Relaxed structures: Pca21 Bi2MoO6(110) on R-3m LiCoO2(10-14)

1 cell of Bi2MoO6(110) on 6 of LiCoO2(10-14), with [001] along [1-210]; the film is strained by +2.4% and −0.9% in the plane and +0.3% along its normal. The learned potential PET-MAD placed the film on the substrate, for up to three pairs of terminations. DFT then relaxed up to 6 Å on each side of the interface, with the rest of the substrate held and the rest of the film rigid, and the same atoms of each slab alone.

The interface (32 Bi, 54 Co, 54 Li, 16 Mo and 204 O atoms), relaxed in r2SCAN+rVV10:
360
Lattice="5.6061 0 0 0 16.9231 0 0 0 51.84" pbc="T T F"
Li 0.001 0.209 6.809
Li 2.804 0.209 6.809
O 1.403 1.705 6.81
O 4.207 1.705 6.81
Li 0.001 5.85 6.809
Li 2.804 5.85 6.809
O 1.403 7.346 6.81
O 4.207 7.346 6.81
Li 0.001 11.491 6.809
Li 2.804 11.491 6.809
O 1.403 12.987 6.81
O 4.207 12.987 6.81
Co 0.001 2.945 6.914
Co 2.804 2.945 6.914
O 1.403 4.269 6.928
O 4.206 4.269 6.928
Co 0.001 8.586 6.914
Co 2.804 8.586 6.914
O 1.403 9.91 6.928
O 4.206 9.91 6.928
Co 0.001 14.227 6.914
Co 2.804 14.227 6.914
O 1.403 15.551 6.928
O 4.206 15.551 6.928
O 0 3.083 8.74
O 2.803 3.083 8.74
O 0 8.724 8.74
O 2.803 8.724 8.74
O 0 14.365 8.74
O 2.803 14.365 8.74
Li 1.399 1.497 8.817
Li 4.202 1.497 8.817
Co 1.402 4.366 8.847
Co 4.205 4.366 8.847
Li 1.399 7.138 8.817
Li 4.202 7.138 8.817
Co 1.402 10.007 8.847
Co 4.205 10.007 8.847
Li 1.399 12.779 8.817
Li 4.202 12.779 8.817
Co 1.402 15.648 8.847
Co 4.205 15.648 8.847
O 0.001 0.011 8.942
O 2.804 0.011 8.942
O 0.001 5.652 8.942
O 2.804 5.652 8.942
O 0.001 11.293 8.942
O 2.804 11.293 8.942
O 1.401 4.445 10.774
O 4.205 4.445 10.774
O 1.401 10.086 10.774
O 4.205 10.086 10.774
O 1.401 15.727 10.774
O 4.205 15.727 10.774
Co 0 0.104 10.851
Co 2.803 0.104 10.851
O 1.401 1.405 10.927
O 4.205 1.405 10.927
Li 0 2.925 10.851
Li 2.803 2.925 10.851
Co 0 5.745 10.851
Co 2.803 5.745 10.851
O 1.401 7.046 10.927
O 4.205 7.046 10.927
Li 0 8.566 10.851
Li 2.803 8.566 10.851
Co 0 11.386 10.851
Co 2.803 11.386 10.851
O 1.401 12.687 10.927
O 4.205 12.687 10.927
Li 0 14.207 10.851
Li 2.803 14.207 10.851
O 0 0.197 12.762
O 2.803 0.197 12.762
Co 1.401 1.497 12.839
Co 4.205 1.497 12.839
Li 1.401 4.318 12.839
Li 4.205 4.318 12.839
O 0 5.838 12.762
O 2.803 5.838 12.762
Co 1.401 7.138 12.839
Co 4.205 7.138 12.839
Li 1.401 9.959 12.839
Li 4.205 9.959 12.839
O 0 11.479 12.762
O 2.803 11.479 12.762
Co 1.401 12.779 12.839
Co 4.205 12.779 12.839
Li 1.401 15.6 12.839
Li 4.205 15.6 12.839
O 0 2.798 12.916
O 2.803 2.798 12.916
O 0 8.439 12.916
O 2.803 8.439 12.916
O 0 14.08 12.916
O 2.803 14.08 12.916
Li 0 0.07 14.827
Li 2.803 0.07 14.827
O 1.401 1.59 14.75
O 4.205 1.59 14.75
Co 0 2.89 14.827
Co 2.803 2.89 14.827
Li 0 5.711 14.827
Li 2.803 5.711 14.827
O 1.401 7.231 14.75
O 4.205 7.231 14.75
Co 0 8.531 14.827
Co 2.803 8.531 14.827
Li 0 11.352 14.827
Li 2.803 11.352 14.827
O 1.401 12.872 14.75
O 4.205 12.872 14.75
Co 0 14.172 14.827
Co 2.803 14.172 14.827
O 1.401 4.191 14.904
O 4.205 4.191 14.904
O 1.401 9.832 14.904
O 4.205 9.832 14.904
O 1.401 15.473 14.904
O 4.205 15.473 14.904
O 0 2.982 16.738
O 2.803 2.982 16.738
O 0 8.623 16.738
O 2.803 8.623 16.738
O 0 14.264 16.738
O 2.803 14.264 16.738
Li 1.401 1.462 16.815
Li 4.205 1.462 16.815
Co 1.401 4.283 16.815
Co 4.205 4.283 16.815
Li 1.401 7.104 16.815
Li 4.205 7.104 16.815
Co 1.401 9.924 16.815
Co 4.205 9.924 16.815
Li 1.401 12.745 16.815
Li 4.205 12.745 16.815
Co 1.401 15.565 16.815
Co 4.205 15.565 16.815
O 0 5.583 16.892
O 2.803 5.583 16.892
O 0 11.225 16.892
O 2.803 11.225 16.892
O 0 16.866 16.892
O 2.803 16.866 16.892
O 1.394 4.365 18.723
O 4.199 4.364 18.723
O 1.41 10.044 18.724
O 4.211 10.042 18.729
O 1.401 15.642 18.727
O 4.203 15.641 18.728
Co 2.8 0.021 18.795
Co 5.603 0.021 18.799
Li 2.797 2.857 18.802
Li 5.599 2.858 18.802
Co 2.795 5.662 18.803
Co 5.598 5.66 18.803
Li 2.801 8.454 18.787
Li 5.596 8.457 18.797
Co 0.011 11.341 18.815
Co 2.811 11.341 18.816
Li 0.016 14.143 18.788
Li 2.803 14.143 18.787
O 1.395 1.319 18.858
O 4.204 1.319 18.869
O 1.393 6.961 18.876
O 4.196 6.962 18.87
O 1.413 12.651 18.911
O 4.216 12.652 18.959
O 2.795 0.094 20.691
O 5.598 0.095 20.705
O 2.794 5.747 20.687
O 5.583 5.739 20.71
Li 1.402 9.794 20.739
O 0.039 11.435 20.71
O 2.811 11.437 20.715
Co 1.397 1.393 20.765
Co 4.187 1.39 20.79
Co 1.393 7.028 20.798
Co 4.183 7.036 20.791
Li 4.189 9.823 20.767
Li 4.221 15.505 20.805
O 2.803 2.695 20.908
O 5.578 2.69 20.932
Li 4.149 4.243 20.857
Li 1.412 4.257 20.915
O 2.781 8.334 20.885
O 5.6 8.337 20.857
Co 1.429 12.743 20.855
Co 4.232 12.709 20.878
Li 1.414 15.513 20.893
O 0.002 14.018 21.056
O 2.86 14.015 21.064
O 1.425 1.4 22.61
Li 0.075 11.057 22.558
Li 2.741 11.093 22.609
O 4.143 1.387 22.659
Li 5.5 5.594 22.696
O 1.364 7.126 22.687
O 4.197 7.147 22.674
Co 5.562 8.438 22.748
O 4.18 9.763 22.724
O 1.443 12.768 22.734
Co 0.002 2.602 22.816
Co 2.745 2.725 22.811
Co 2.805 8.417 22.782
O 4.262 12.724 22.849
Li 0.02 16.811 22.817
Li 2.794 16.778 22.805
O 1.313 3.971 22.878
O 1.401 9.713 22.904
O 1.442 15.325 22.924
O 4.232 3.978 23.031
Co 0.081 14.07 22.974
Co 2.817 14.063 22.985
O 4.246 15.354 23.237
Li 2.215 5.634 23.636
O 0.083 1.747 24.645
O 5.506 8.575 24.597
O 2.557 2.725 24.72
O 2.769 8.427 24.715
Bi 4.422 12.027 24.997
O 1.182 11.251 25.085
O 0.048 13.839 25.07
O 2.953 13.842 25.07
Bi 4.48 3.962 25.215
Mo 1.358 9.452 25.199
O 3.072 5.58 25.465
O 0.223 5.765 25.491
O 1.978 16.677 25.463
Mo 1.569 1.471 25.595
Bi 4.219 15.495 25.716
Bi 4.372 7.249 26.22
O 3.546 1.583 26.711
O 3.45 10.102 26.663
Bi 1.514 13.413 26.843
O 0.883 9.129 26.863
O 0.877 1.878 27.191
Bi 1.52 5.036 27.183
O 5.019 12.129 27.22
O 0.307 14.964 27.702
O 3.092 14.819 27.775
O 4.634 3.856 27.854
O 2.934 6.514 28.025
O 0.172 6.492 28.113
Mo 4.227 10.706 28.118
Mo 4.317 2.06 28.221
O 4.884 0.379 28.712
Bi 1.323 16.502 28.837
O 4.657 9.17 28.958
O 2.885 11.438 28.969
Bi 1.424 8.089 29.104
O 2.925 2.196 29.273
Bi 4.175 5.648 29.646
O 0.13 11.474 29.612
O 2.002 4.591 29.72
Bi 4.135 14.287 29.689
O 0.121 2.538 29.828
O 2.065 13.323 30.429
O 2.982 7.285 30.624
O 0.261 15.793 30.607
Mo 1.524 3.112 30.721
O 0.184 7.328 30.734
Mo 1.515 11.58 30.709
O 3.057 15.838 30.722
O 1.961 9.797 30.843
Bi 4.199 8.897 31.453
O 2.059 1.552 31.562
Bi 4.257 0.524 31.672
O 3.494 3.759 31.681
O 3.489 11.638 31.866
O 0.695 3.886 32.082
O 0.685 11.759 32.267
Bi 1.457 15.009 32.269
O 4.859 13.97 32.379
Bi 1.405 6.63 32.49
O 4.767 5.722 33.1
Mo 4.323 3.942 33.238
O 2.986 8.197 33.214
Mo 4.321 12.416 33.222
O 0.253 16.615 33.23
O 0.177 8.239 33.32
O 3.066 16.654 33.329
O 4.874 2.197 33.519
Bi 1.459 1.314 34.059
O 4.775 10.932 34.221
O 2.97 13.049 34.167
Bi 1.392 9.857 34.282
O 2.975 3.986 34.378
O 0.167 13.273 34.773
O 1.974 6.335 34.927
Bi 4.204 7.409 34.863
O 0.17 4.215 34.983
Bi 4.265 15.956 35.08
O 2.065 15.061 35.63
O 0.261 0.608 35.808
O 2.982 9.023 35.825
O 3.057 0.653 35.923
Mo 1.524 4.85 35.922
O 0.184 9.066 35.935
Mo 1.515 13.318 35.91
O 1.961 11.535 36.044
Bi 4.199 10.635 36.654
O 2.059 3.289 36.763
Bi 4.257 2.261 36.873
O 3.494 5.497 36.882
O 3.489 13.376 37.067
O 0.695 5.623 37.283
O 0.685 13.496 37.468
Bi 1.457 16.746 37.47
O 4.859 15.708 37.58
Bi 1.405 8.368 37.691
O 4.767 7.46 38.301
O 0.253 1.429 38.431
Mo 4.323 5.68 38.439
O 2.986 9.935 38.415
Mo 4.321 14.154 38.423
O 3.066 1.468 38.53
O 0.177 9.977 38.521
O 4.874 3.935 38.72
Bi 1.459 3.051 39.26
O 4.775 12.669 39.422
O 2.97 14.786 39.367
Bi 1.372 11.537 39.488
O 3.052 5.714 39.659
O 1.978 8.121 39.976
O 0.178 15.08 39.961
Bi 4.165 9.142 40.1
O 0.285 5.908 40.151
Bi 4.305 0.799 40.285
O 0.262 2.341 41.023
O 1.959 13.222 41.041
O 2.141 16.711 41.002
O 3.074 2.378 41.147
Mo 1.49 6.773 41.106
Mo 1.544 14.991 41.064
O 2.92 10.668 41.195
O 0.188 10.783 41.211
Bi 4.095 12.449 41.928
O 3.388 7.571 41.976
Bi 4.297 3.982 42.165
O 0.513 7.705 42.192
O 2.006 5.353 42.272
O 3.416 14.826 42.407
O 0.686 14.88 42.681
Bi 1.553 1.697 42.768
O 4.843 0.425 42.879
Bi 1.335 10.408 42.987
O 2.61 12.139 43.503
O 0.256 3.301 43.563
Mo 4.124 7.48 43.633
O 2.941 3.294 43.686
O 5.598 12.072 43.725
Mo 4.063 15.943 43.67
O 5.03 5.903 43.887
O 4.828 9.001 44.1
Bi 1.512 4.87 44.299
Bi 1.226 13.626 44.375
O 2.627 16.547 44.425
O 2.713 7.273 44.624
O 4.92 15.016 44.916

The strained slab of Pca21 Bi2MoO6(110) alone (32 Bi, 16 Mo and 96 O atoms), relaxed in r2SCAN+rVV10:
144
Lattice="5.6061 0 0 0 16.9231 0 0 0 34.56" pbc="T T F"
O 2.128 2.288 6.937
O 5.495 10.024 7.224
O 5.424 0.774 7.416
Bi 4.014 3.657 7.464
Bi 4.293 12.406 7.538
O 1.988 8.254 7.751
O 2.236 11.336 7.95
O 2.791 5.207 8.133
Mo 1.266 1.342 8.172
Mo 1.301 9.784 8.211
O 0.117 13.969 8.162
O 3.036 13.971 8.274
O 5.404 5.123 8.361
Bi 4.137 6.87 8.867
O 2.036 16.842 8.932
Bi 4.335 15.571 9.091
O 3.51 2.388 9.177
O 0.642 2.447 9.459
O 4.787 11.906 9.565
O 3.285 9.552 9.675
Bi 1.48 13.308 9.684
Bi 1.289 4.823 9.924
O 0.563 9.693 9.87
O 2.994 6.498 10.636
O 0.111 6.614 10.655
Mo 4.273 10.5 10.733
O 0.254 14.896 10.695
O 4.944 0.555 10.846
Mo 4.357 2.282 10.795
O 4.792 4.042 10.844
O 3.039 14.912 10.817
Bi 1.454 16.486 11.576
Bi 1.344 8.157 11.749
O 3.072 11.368 11.696
O 2.983 2.195 11.883
O 4.778 9.165 11.875
O 0.227 11.572 12.203
O 1.976 4.61 12.449
Bi 4.18 5.77 12.365
O 0.191 2.414 12.486
Bi 4.194 14.203 12.598
O 2.054 13.348 13.134
O 2.971 7.31 13.33
O 0.25 15.818 13.313
Mo 1.514 3.137 13.426
O 0.173 7.353 13.439
Mo 1.505 11.605 13.415
O 3.046 15.863 13.428
O 1.95 9.822 13.548
Bi 4.188 8.922 14.158
O 2.049 1.577 14.267
Bi 4.247 0.549 14.377
O 3.483 3.784 14.386
O 3.478 11.663 14.572
O 0.684 3.911 14.787
O 0.674 11.784 14.972
Bi 1.446 15.034 14.975
O 4.848 13.995 15.084
Bi 1.394 6.655 15.196
O 4.756 5.747 15.805
Mo 4.312 3.967 15.944
O 2.975 8.222 15.919
Mo 4.31 12.441 15.928
O 0.242 16.64 15.936
O 0.167 8.264 16.025
O 3.055 16.679 16.034
O 4.863 2.222 16.224
Bi 1.449 1.339 16.765
O 4.764 10.957 16.926
O 2.959 13.074 16.872
Bi 1.381 9.882 16.987
O 2.964 4.011 17.083
O 0.156 13.298 17.478
O 1.963 6.36 17.632
Bi 4.194 7.434 17.569
O 0.159 4.239 17.689
Bi 4.254 15.981 17.785
O 2.054 15.086 18.335
O 0.25 0.633 18.514
O 2.971 9.048 18.531
O 3.046 0.678 18.629
Mo 1.514 4.875 18.627
O 0.173 9.091 18.64
Mo 1.505 13.343 18.616
O 1.95 11.56 18.749
Bi 4.188 10.66 19.359
O 2.049 3.314 19.468
Bi 4.247 2.286 19.578
O 3.483 5.522 19.587
O 3.478 13.401 19.773
O 0.684 5.648 19.988
O 0.674 13.521 20.173
Bi 1.446 16.771 20.176
O 4.848 15.733 20.285
Bi 1.394 8.393 20.397
O 4.756 7.485 21.006
O 0.242 1.454 21.137
Mo 4.312 5.705 21.145
O 2.975 9.96 21.12
Mo 4.31 14.179 21.129
O 3.055 1.493 21.235
O 0.167 10.002 21.226
O 4.863 3.96 21.425
Bi 1.449 3.076 21.966
O 4.764 12.694 22.127
O 2.959 14.811 22.073
Bi 1.361 11.562 22.194
O 3.041 5.739 22.365
O 1.967 8.146 22.681
O 0.167 15.105 22.666
Bi 4.154 9.167 22.805
O 0.275 5.933 22.856
Bi 4.294 0.824 22.99
O 0.252 2.366 23.728
O 1.948 13.247 23.746
O 2.13 16.736 23.707
Mo 1.479 6.798 23.811
Mo 1.533 15.016 23.769
O 3.063 2.403 23.852
O 2.909 10.693 23.9
O 0.177 10.808 23.916
Bi 4.084 12.474 24.634
O 3.377 7.596 24.681
Bi 4.286 4.007 24.87
O 0.503 7.73 24.897
O 1.996 5.378 24.977
O 3.405 14.851 25.113
O 0.675 14.905 25.387
Bi 1.542 1.722 25.474
O 4.832 0.45 25.584
Bi 1.324 10.433 25.692
O 2.599 12.164 26.209
O 0.245 3.326 26.269
Mo 4.114 7.505 26.338
O 2.93 3.319 26.391
O 5.588 12.097 26.43
Mo 4.052 15.967 26.376
O 5.019 5.928 26.593
O 4.818 9.026 26.805
Bi 1.501 4.895 27.004
Bi 1.216 13.651 27.081
O 2.616 16.572 27.13
O 2.702 7.298 27.329
O 4.91 15.041 27.621

The interface (32 Bi, 54 Co, 54 Li, 16 Mo and 204 O atoms), relaxed in r2SCAN+rVV10:
360
Lattice="5.6061 0 0 0 16.9231 0 0 0 51.84" pbc="T T F"
Li 0.001 0.209 6.72
Li 2.804 0.209 6.72
O 1.403 1.705 6.721
O 4.207 1.705 6.721
Li 0.001 5.85 6.72
Li 2.804 5.85 6.72
O 1.403 7.346 6.721
O 4.207 7.346 6.721
Li 0.001 11.491 6.72
Li 2.804 11.491 6.72
O 1.403 12.987 6.721
O 4.207 12.987 6.721
Co 0.001 2.945 6.825
Co 2.804 2.945 6.825
O 1.403 4.269 6.839
O 4.206 4.269 6.839
Co 0.001 8.586 6.825
Co 2.804 8.586 6.825
O 1.403 9.91 6.839
O 4.206 9.91 6.839
Co 0.001 14.227 6.825
Co 2.804 14.227 6.825
O 1.403 15.551 6.839
O 4.206 15.551 6.839
Li 1.399 1.497 8.728
Li 4.202 1.497 8.728
O 0 3.083 8.651
O 2.803 3.083 8.651
Li 1.399 7.138 8.728
Li 4.202 7.138 8.728
O 0 8.724 8.651
O 2.803 8.724 8.651
Li 1.399 12.779 8.728
Li 4.202 12.779 8.728
O 0 14.365 8.651
O 2.803 14.365 8.651
Co 1.402 4.366 8.758
Co 4.205 4.366 8.758
Co 1.402 10.007 8.758
Co 4.205 10.007 8.758
Co 1.402 15.648 8.758
Co 4.205 15.648 8.758
O 0.001 0.011 8.853
O 2.804 0.011 8.853
O 0.001 5.652 8.853
O 2.804 5.652 8.853
O 0.001 11.293 8.853
O 2.804 11.293 8.853
O 1.401 4.445 10.685
O 4.205 4.445 10.685
O 1.401 10.086 10.685
O 4.205 10.086 10.685
O 1.401 15.727 10.685
O 4.205 15.727 10.685
Co 0 0.104 10.762
Co 2.803 0.104 10.762
O 1.401 1.405 10.838
O 4.205 1.405 10.838
Li 0 2.925 10.762
Li 2.803 2.925 10.762
Co 0 5.745 10.762
Co 2.803 5.745 10.762
O 1.401 7.046 10.838
O 4.205 7.046 10.838
Li 0 8.566 10.762
Li 2.803 8.566 10.762
Co 0 11.386 10.762
Co 2.803 11.386 10.762
O 1.401 12.687 10.838
O 4.205 12.687 10.838
Li 0 14.207 10.762
Li 2.803 14.207 10.762
O 0 0.197 12.673
O 2.803 0.197 12.673
Co 1.401 1.497 12.75
Co 4.205 1.497 12.75
Li 1.401 4.318 12.75
Li 4.205 4.318 12.75
O 0 5.838 12.673
O 2.803 5.838 12.673
Co 1.401 7.138 12.75
Co 4.205 7.138 12.75
Li 1.401 9.959 12.75
Li 4.205 9.959 12.75
O 0 11.479 12.673
O 2.803 11.479 12.673
Co 1.401 12.779 12.75
Co 4.205 12.779 12.75
Li 1.401 15.6 12.75
Li 4.205 15.6 12.75
O 0 2.798 12.827
O 2.803 2.798 12.827
O 0 8.439 12.827
O 2.803 8.439 12.827
O 0 14.08 12.827
O 2.803 14.08 12.827
Li 0 0.07 14.738
Li 2.803 0.07 14.738
O 1.401 1.59 14.661
O 4.205 1.59 14.661
Co 0 2.89 14.738
Co 2.803 2.89 14.738
Li 0 5.711 14.738
Li 2.803 5.711 14.738
O 1.401 7.231 14.661
O 4.205 7.231 14.661
Co 0 8.531 14.738
Co 2.803 8.531 14.738
Li 0 11.352 14.738
Li 2.803 11.352 14.738
O 1.401 12.872 14.661
O 4.205 12.872 14.661
Co 0 14.172 14.738
Co 2.803 14.172 14.738
O 1.401 4.191 14.815
O 4.205 4.191 14.815
O 1.401 9.832 14.815
O 4.205 9.832 14.815
O 1.401 15.473 14.815
O 4.205 15.473 14.815
O 0 2.982 16.649
O 2.803 2.982 16.649
O 0 8.623 16.649
O 2.803 8.623 16.649
O 0 14.264 16.649
O 2.803 14.264 16.649
Li 1.401 1.462 16.726
Li 4.205 1.462 16.726
Co 1.401 4.283 16.726
Co 4.205 4.283 16.726
Li 1.401 7.104 16.726
Li 4.205 7.104 16.726
Co 1.401 9.924 16.726
Co 4.205 9.924 16.726
Li 1.401 12.745 16.726
Li 4.205 12.745 16.726
Co 1.401 15.565 16.726
Co 4.205 15.565 16.726
O 0 5.583 16.803
O 2.803 5.583 16.803
O 0 11.225 16.803
O 2.803 11.225 16.803
O 0 16.866 16.803
O 2.803 16.866 16.803
O 1.41 4.394 18.636
O 4.21 4.393 18.641
O 1.398 10.003 18.637
O 4.202 10.002 18.638
O 1.392 15.658 18.634
O 4.199 15.658 18.633
Co 2.794 0.033 18.719
Co 5.597 0.032 18.719
Li 2.802 2.825 18.697
Li 5.592 2.828 18.718
Co 0.012 5.693 18.727
Co 2.812 5.694 18.729
Li 0.014 8.504 18.715
Li 2.807 8.508 18.72
Co 2.799 11.301 18.699
Co 5.599 11.302 18.699
O 1.395 12.601 18.739
Li 2.798 14.139 18.698
Li 5.594 14.137 18.67
O 1.393 1.332 18.801
O 4.193 1.333 18.8
O 1.414 6.999 18.821
O 4.197 12.601 18.756
O 4.217 7 18.865
O 2.789 0.118 20.615
O 5.583 0.112 20.628
Li 1.392 4.165 20.647
O 0.038 5.777 20.624
O 2.815 5.78 20.632
O 2.787 11.402 20.595
O 5.595 11.399 20.59
Co 1.383 12.694 20.635
Co 1.387 1.403 20.729
Co 4.181 1.406 20.726
Li 4.18 4.196 20.712
Co 4.185 12.688 20.668
Li 4.146 15.557 20.738
O 2.774 2.705 20.846
O 5.593 2.703 20.8
Co 1.433 7.088 20.768
Co 4.235 7.061 20.781
Li 1.404 9.892 20.816
Li 4.251 9.87 20.823
O 2.798 14.009 20.773
O 5.562 13.977 20.76
Li 1.424 15.555 20.753
O 0.02 8.362 20.949
O 2.853 8.358 20.951
Li 0.041 5.444 22.487
O 1.375 12.743 22.469
O 4.161 12.731 22.54
O 1.368 1.481 22.622
O 4.181 1.494 22.618
Li 2.694 5.475 22.562
Co 5.602 14.006 22.6
Co 2.792 2.774 22.745
Co 5.553 2.8 22.704
O 4.163 4.113 22.68
O 1.452 7.115 22.65
O 4.273 7.088 22.738
Li 2.872 11.119 22.652
Co 2.728 13.996 22.676
Li 0.028 16.9 22.682
O 1.471 9.698 22.833
O 1.33 15.271 22.75
O 1.371 4.066 22.881
Co 0.094 8.444 22.857
Co 2.845 8.442 22.857
O 4.26 9.702 22.944
Li 5.605 11.171 22.878
O 4.19 15.326 22.899
Li 2.598 16.912 23.226
O 5.559 2.948 24.544
O 2.531 13.652 24.515
O 2.784 2.703 24.742
O 0.158 11.965 24.684
Bi 4.294 6.423 24.885
O 1.795 5.605 24.974
O 0.115 8.117 25.029
O 3.047 8.196 25.044
Mo 1.449 3.836 25.123
Bi 4.493 15.114 25.074
O 3.144 16.713 25.335
O 0.249 16.794 25.427
Mo 1.55 12.534 25.546
Bi 4.37 9.786 26.094
O 2.252 10.992 26.124
Bi 4.489 1.459 26.156
Bi 1.513 7.528 26.685
O 0.703 13.547 26.735
O 0.805 3.771 26.778
O 3.513 4.287 26.903
O 3.342 13.307 26.914
O 5.122 6.401 27.028
Bi 1.621 16.174 27.125
O 0.407 9.108 27.714
O 3.176 0.767 27.944
O 3.22 9.059 27.879
O 4.946 15.23 27.855
O 0.419 0.862 27.97
Mo 4.635 4.895 28.084
O 5.09 11.598 28.077
Mo 4.609 13.389 28.119
Bi 1.533 10.675 28.727
Bi 1.694 2.382 29.028
O 5.032 3.366 28.985
O 0.907 5.573 29.022
O 3.665 5.729 29.303
O 0.867 13.415 29.283
O 3.721 13.524 29.645
Bi 4.437 16.849 29.557
Bi 4.322 8.464 29.736
O 2.304 15.783 29.664
O 2.196 7.57 30.426
O 0.415 10.045 30.54
Mo 1.75 14.264 30.548
O 3.289 1.54 30.556
Mo 1.752 5.79 30.564
O 3.213 10.087 30.645
O 0.495 1.579 30.654
O 2.303 4.045 30.845
Bi 4.495 3.162 31.385
O 2.204 12.78 31.546
O 0.399 14.897 31.492
Bi 4.427 11.705 31.607
O 0.404 5.834 31.703
O 3.202 15.121 32.098
Bi 1.633 9.257 32.189
O 3.205 6.062 32.309
O 5.009 8.183 32.252
Bi 1.694 0.881 32.406
O 5.1 16.909 32.956
O 3.296 2.456 33.134
O 0.486 2.501 33.249
Mo 4.559 6.697 33.247
O 0.411 10.871 33.151
Mo 4.551 15.166 33.236
O 3.219 10.914 33.261
O 4.996 13.383 33.369
Bi 1.628 12.483 33.98
O 5.095 5.137 34.089
Bi 1.686 4.109 34.199
O 0.923 7.345 34.207
O 0.918 15.224 34.393
O 3.73 7.471 34.608
Bi 4.492 1.671 34.796
O 3.72 15.344 34.793
O 2.288 0.632 34.905
Bi 4.44 10.216 35.017
O 2.196 9.308 35.627
O 0.415 11.783 35.741
Mo 1.75 16.002 35.749
O 3.289 3.277 35.757
Mo 1.752 7.528 35.765
O 3.213 11.825 35.846
O 0.495 3.316 35.855
O 2.303 5.783 36.045
Bi 4.495 4.899 36.586
O 2.204 14.517 36.747
O 0.399 16.634 36.693
Bi 4.427 13.443 36.808
O 0.404 7.571 36.904
O 3.202 16.859 37.299
Bi 1.633 10.995 37.39
O 3.205 7.8 37.51
O 5.009 9.92 37.453
Bi 1.694 2.618 37.606
O 5.1 1.723 38.157
O 3.296 4.193 38.335
O 0.486 4.238 38.45
Mo 4.559 8.435 38.448
O 0.411 12.608 38.352
Mo 4.551 16.903 38.437
O 3.219 12.651 38.461
O 4.996 15.12 38.57
Bi 1.628 14.22 39.18
O 5.095 6.875 39.289
O 0.951 9.175 39.303
Bi 1.686 5.847 39.4
O 0.891 0.041 39.821
O 3.747 9.237 39.794
O 2.277 2.417 39.891
O 3.694 0.152 39.979
Bi 4.472 3.405 40.008
Bi 4.451 11.945 40.253
Mo 1.703 9.241 40.904
Mo 1.798 1.032 40.981
O 3.231 4.995 41.05
O 0.46 13.485 40.98
O 0.463 5.066 41.113
O 2.25 7.512 41.091
O 2.324 10.953 41.079
O 3.227 13.543 41.091
Bi 4.517 6.726 41.836
O 0.543 1.838 41.863
O 0.278 9.235 41.915
O 3.418 2.132 42.092
Bi 4.498 15.18 42.108
O 2.297 16.637 42.27
Bi 1.766 12.891 42.68
Bi 1.775 4.614 42.799
O 4.848 11.579 42.794
O 3.164 8.976 43.032
O 3.242 6.129 43.542
O 0.614 6.424 43.467
O 0.475 14.493 43.481
Mo 4.345 1.742 43.612
O 3.127 14.496 43.613
O 5.202 0.109 43.695
Mo 4.449 10.147 43.777
O 5.257 3.127 44.108
Bi 1.697 16.062 44.236
Bi 1.976 7.684 44.429
O 0.202 9.284 44.537
O 3.06 1.531 44.755
O 3.546 10.767 45.077
